Relaxed structures from a DFT study of a free-standing 1.21 nm diameter [2-1-10] nanowire of MoP (P-6m2); 26 atoms per repeat

They can include metastable forms, forms that only their symmetry keeps from distorting, and reference structures, such as a clean host or a free molecule. Many lattices were held, and may come from another functional.

A wire (13 Mo and 13 P atoms), relaxed in PBEsol:
26
Lattice="3.2359 0 0 0 22.7 0 0 -11.35 19.6588" pbc="T F F"
Mo 0 4.847 5.434
Mo 0 8.124 5.574
P 1.618 6.446 6.035
P 1.618 3.175 6.109
P 1.618 9.833 6.199
Mo 1.618 4.87 7.927
Mo 1.618 7.984 7.932
Mo 1.618 1.749 8.076
Mo 1.618 11.092 8.325
P 0 9.527 8.841
P 0 0.184 8.852
P 0 3.298 8.905
P 0 6.427 8.9
Mo 0 11.072 10.523
Mo 0 1.685 10.746
Mo 0 8.035 10.75
Mo 0 4.865 10.765
P 1.618 3.304 11.647
P 1.618 6.465 11.606
P 1.618 9.75 11.723
P 1.618 0.18 11.786
Mo 1.618 7.997 13.329
Mo 1.618 1.83 13.415
Mo 1.618 4.911 13.461
P 0 6.61 14.34
P 0 3.292 14.363

A wire (13 Mo and 13 P atoms), relaxed in r2SCAN:
26
Lattice="3.2359 0 0 0 22.7 0 0 -11.35 19.6588" pbc="T F F"
Mo 0 4.847 5.372
Mo 0 8.141 5.537
P 1.618 6.449 5.993
P 1.618 3.177 6.063
P 1.618 9.856 6.16
Mo 1.618 4.865 7.9
Mo 1.618 7.996 7.907
Mo 1.618 1.739 8.046
Mo 1.618 11.121 8.33
P 0 0.173 8.826
P 0 9.539 8.842
P 0 3.287 8.9
P 0 6.42 8.889
Mo 0 11.1 10.511
Mo 0 1.654 10.753
Mo 0 4.855 10.772
Mo 0 8.032 10.755
P 1.618 6.461 11.636
P 1.618 3.29 11.678
P 1.618 9.757 11.734
P 1.618 0.161 11.82
Mo 1.618 8.004 13.362
Mo 1.618 1.812 13.455
Mo 1.618 4.908 13.504
P 0 3.273 14.415
P 0 6.632 14.404

A wire (13 Mo and 13 P atoms, net moment 3.5 μB), relaxed in r2SCAN:
26
Lattice="3.2359 0 0 0 22.7 0 0 -11.35 19.6588" pbc="T F F"
Mo 0 4.826 5.404
Mo 0 8.166 5.494
P 1.618 6.469 5.959
P 1.618 3.145 6.063
P 1.618 9.867 6.155
Mo 1.618 4.855 7.889
Mo 1.618 8.014 7.895
Mo 1.618 1.721 8.056
Mo 1.618 11.107 8.308
P 0 0.174 8.851
P 0 3.282 8.895
P 0 6.443 8.869
P 0 9.547 8.866
Mo 0 11.119 10.546
Mo 0 1.657 10.772
Mo 0 4.861 10.751
Mo 0 8.035 10.761
P 1.618 6.451 11.636
P 1.618 3.313 11.666
P 1.618 9.756 11.749
P 1.618 0.127 11.818
Mo 1.618 1.825 13.421
Mo 1.618 7.995 13.363
Mo 1.618 4.908 13.512
P 0 3.264 14.446
P 0 6.623 14.418
